Relaxed structures: Fm-3m NiSi2(110) on R-3m B6P(01-12)

3 cells of NiSi2(110) on 2 of B6P(01-12), with [001] along [01-1-1]; the film is strained by +4.8% and −2.6% in the plane and −0.1% along its normal. The learned potential PET-MAD placed the film on the substrate, for up to three pairs of terminations. DFT then relaxed up to 6 Å on each side of the interface, with the rest of the substrate held and the rest of the film rigid, and the same atoms of each slab alone.

The interface (120 B, 21 Ni, 20 P and 42 Si atoms), relaxed in r2SCAN+rVV10:
203
Lattice="5.2341 0 0 0 11.9446 0 0 0 44.8" pbc="T T F"
B 3.919 2.99 6.81
B 3.919 8.962 6.81
B 0.073 2.178 6.923
B 0.073 3.8 6.927
B 0.073 8.15 6.923
B 0.073 9.772 6.927
P 2.77 0.001 7.173
P 2.77 5.973 7.173
B 3.846 1.516 7.681
B 3.847 4.459 7.685
B 3.846 7.489 7.681
B 3.847 10.431 7.685
B 1.209 2.989 8.011
B 1.209 8.961 8.011
B 2.893 2.987 8.18
B 2.893 8.96 8.18
B 0.225 1.544 8.497
B 0.223 4.431 8.501
B 0.225 7.517 8.497
B 0.223 10.403 8.501
P 1.273 0.001 8.821
P 1.273 5.973 8.821
B 3.979 2.048 9.387
B 3.976 3.923 9.39
B 3.979 8.02 9.387
B 3.976 9.895 9.39
B 0.233 2.986 9.513
B 0.233 8.958 9.513
B 2.067 0.001 10.546
B 2.067 5.973 10.546
B 3.546 0.944 10.648
B 3.545 5.028 10.649
B 3.546 6.916 10.648
B 3.545 11 10.649
P 1.085 2.984 11.23
P 1.085 8.957 11.23
B 2.08 1.395 11.582
B 2.08 4.577 11.582
B 2.08 7.367 11.582
B 2.08 10.55 11.582
B 4.621 0 11.866
B 4.621 5.972 11.866
B 1.106 0 12.066
B 1.106 5.972 12.066
B 3.647 1.395 12.35
B 3.647 4.577 12.35
B 3.647 7.367 12.35
B 3.647 10.55 12.35
P 4.639 2.986 12.703
P 4.639 8.958 12.703
B 2.176 0.938 13.287
B 2.176 5.035 13.287
B 2.176 6.91 13.287
B 2.176 11.007 13.287
B 3.671 0 13.399
B 3.671 5.972 13.399
B 0.229 2.986 14.424
B 0.229 8.958 14.424
B 1.724 2.049 14.536
B 1.724 3.924 14.536
B 1.724 8.021 14.536
B 1.724 9.896 14.536
P 4.496 0 15.12
P 4.496 5.972 15.12
B 0.253 1.591 15.473
B 0.253 4.381 15.473
B 0.253 7.564 15.473
B 0.253 10.353 15.473
B 2.794 2.986 15.757
B 2.794 8.958 15.757
B 4.513 2.986 15.957
B 4.513 8.958 15.957
B 1.82 1.591 16.241
B 1.82 4.381 16.241
B 1.82 7.564 16.241
B 1.82 10.353 16.241
P 2.812 0 16.594
P 2.812 5.972 16.594
B 0.349 2.049 17.179
B 0.349 3.924 17.179
B 0.349 8.021 17.179
B 0.349 9.896 17.179
B 1.845 2.986 17.291
B 1.845 8.958 17.291
B 3.636 0 18.315
B 3.636 5.972 18.315
B 5.131 0.938 18.427
B 5.131 5.035 18.427
B 5.131 6.91 18.427
B 5.131 11.007 18.427
P 2.669 2.986 19.011
P 2.669 8.958 19.011
B 3.66 1.395 19.364
B 3.66 4.577 19.364
B 3.66 7.367 19.364
B 3.66 10.55 19.364
B 0.967 0 19.648
B 0.967 5.972 19.648
B 2.686 0 19.848
B 2.686 5.972 19.848
B 5.227 1.395 20.133
B 5.227 4.577 20.133
B 5.227 7.367 20.133
B 5.227 10.55 20.133
P 0.985 2.987 20.489
P 0.984 8.957 20.479
B 3.752 0.932 21.064
B 3.758 5.032 21.07
B 3.756 6.905 21.069
B 3.758 11.007 21.06
B 0.013 0.001 21.186
B 0.015 5.969 21.19
B 1.821 2.983 22.207
B 1.817 8.957 22.188
B 3.308 2.03 22.318
B 3.316 3.917 22.322
B 3.307 8.011 22.317
B 3.307 9.902 22.302
P 0.82 0.004 22.924
P 0.848 5.97 22.926
B 1.839 10.374 23.221
B 1.836 1.578 23.258
B 1.854 4.386 23.266
B 1.836 7.556 23.254
B 4.385 2.973 23.529
B 4.376 8.952 23.511
B 0.869 2.993 23.717
B 0.864 8.961 23.682
B 3.422 1.555 24.013
B 3.431 4.371 24.029
B 3.396 7.554 24.032
B 3.417 10.373 23.993
P 4.367 5.971 24.437
P 4.447 11.921 24.512
B 1.96 2.129 24.913
B 1.909 8.075 24.941
B 1.976 9.83 24.858
B 1.98 3.915 24.97
B 3.474 8.972 25.032
B 3.495 2.934 25.072
Si 1.863 5.651 26.517
Si 4.577 5.821 26.722
Ni 0.741 7.665 26.707
Si 1.424 9.977 26.731
Ni 5.154 11.815 26.679
Si 1.405 1.655 26.76
Si 4.258 2.076 26.771
Ni 0.508 3.856 26.815
Si 4.337 9.523 26.75
Ni 3.089 5.779 28.546
Si 4.39 7.745 28.481
Ni 2.911 9.739 28.546
Si 1.553 11.756 28.499
Ni 2.885 1.797 28.574
Si 1.767 3.84 28.631
Si 4.295 3.774 28.589
Si 1.779 7.717 28.671
Si 4.116 11.744 28.658
Si 1.665 5.781 30.443
Si 1.613 1.798 30.486
Si 4.277 1.773 30.455
Ni 0.357 3.778 30.482
Si 4.329 5.765 30.485
Ni 0.336 7.764 30.486
Si 1.628 9.729 30.469
Si 4.274 9.756 30.452
Ni 0.347 11.732 30.472
Ni 2.965 1.785 32.368
Si 1.682 3.777 32.368
Si 4.247 3.777 32.369
Ni 2.965 5.767 32.368
Si 1.682 7.758 32.368
Si 4.247 7.758 32.369
Ni 2.965 9.748 32.368
Si 1.682 11.74 32.368
Si 4.247 11.74 32.369
Si 1.616 1.789 34.239
Si 4.31 1.789 34.24
Si 1.616 5.771 34.239
Si 4.31 5.771 34.24
Si 1.616 9.752 34.239
Si 4.31 9.752 34.24
Ni 0.347 3.779 34.258
Ni 0.347 7.76 34.258
Ni 0.347 11.742 34.258
Ni 2.961 1.792 36.04
Ni 2.961 5.774 36.04
Ni 2.961 9.755 36.04
Si 1.686 3.785 36.193
Si 4.236 3.783 36.19
Si 1.686 7.766 36.193
Si 4.236 7.765 36.19
Si 1.686 11.748 36.193
Si 4.236 11.746 36.19
Ni 0.342 3.801 37.98
Ni 0.342 7.783 37.98
Ni 0.342 11.764 37.98
Si 1.694 1.807 38.081
Si 4.221 1.807 38.085
Si 1.694 5.789 38.081
Si 4.221 5.789 38.085
Si 1.694 9.77 38.081
Si 4.221 9.77 38.085

The strained slab of Fm-3m NiSi2(110) alone (21 Ni and 42 Si atoms), relaxed in r2SCAN+rVV10:
63
Lattice="5.2341 0 0 0 11.9446 0 0 0 25.6" pbc="T T F"
Si 1.702 1.751 7.079
Si 4.238 1.751 7.078
Si 1.702 5.732 7.08
Si 4.238 5.732 7.078
Si 1.702 9.714 7.08
Si 4.238 9.714 7.079
Ni 0.353 3.743 7.165
Ni 0.353 7.725 7.165
Ni 0.353 11.706 7.165
Si 1.697 3.735 8.953
Si 4.244 3.735 8.954
Si 1.697 7.716 8.953
Si 4.244 7.716 8.953
Si 1.697 11.698 8.953
Si 4.244 11.698 8.953
Ni 2.971 1.744 9.095
Ni 2.971 5.725 9.095
Ni 2.971 9.707 9.095
Si 1.635 1.741 10.914
Si 4.308 1.741 10.913
Ni 0.354 3.731 10.884
Si 1.635 5.722 10.914
Si 4.308 5.722 10.913
Ni 0.354 7.713 10.884
Si 1.635 9.704 10.914
Si 4.308 9.704 10.914
Ni 0.354 11.694 10.884
Ni 2.972 1.736 12.802
Si 1.689 3.728 12.802
Si 4.255 3.728 12.803
Ni 2.972 5.717 12.802
Si 1.689 7.709 12.802
Si 4.255 7.709 12.803
Ni 2.972 9.699 12.802
Si 1.689 11.691 12.802
Si 4.255 11.691 12.803
Si 1.624 1.74 14.673
Si 4.318 1.74 14.674
Ni 0.354 3.729 14.692
Si 1.624 5.722 14.673
Si 4.318 5.721 14.674
Ni 0.354 7.711 14.692
Si 1.624 9.703 14.673
Si 4.318 9.703 14.674
Ni 0.354 11.693 14.692
Ni 2.969 1.743 16.474
Ni 2.969 5.724 16.474
Ni 2.969 9.706 16.474
Si 1.693 3.736 16.627
Si 4.244 3.734 16.624
Si 1.693 7.717 16.627
Si 4.244 7.716 16.624
Si 1.693 11.699 16.627
Si 4.244 11.697 16.624
Ni 0.349 3.752 18.413
Ni 0.349 7.734 18.413
Ni 0.349 11.715 18.413
Si 1.702 1.758 18.515
Si 4.228 1.758 18.519
Si 1.702 5.74 18.515
Si 4.228 5.74 18.519
Si 1.702 9.721 18.515
Si 4.228 9.721 18.519
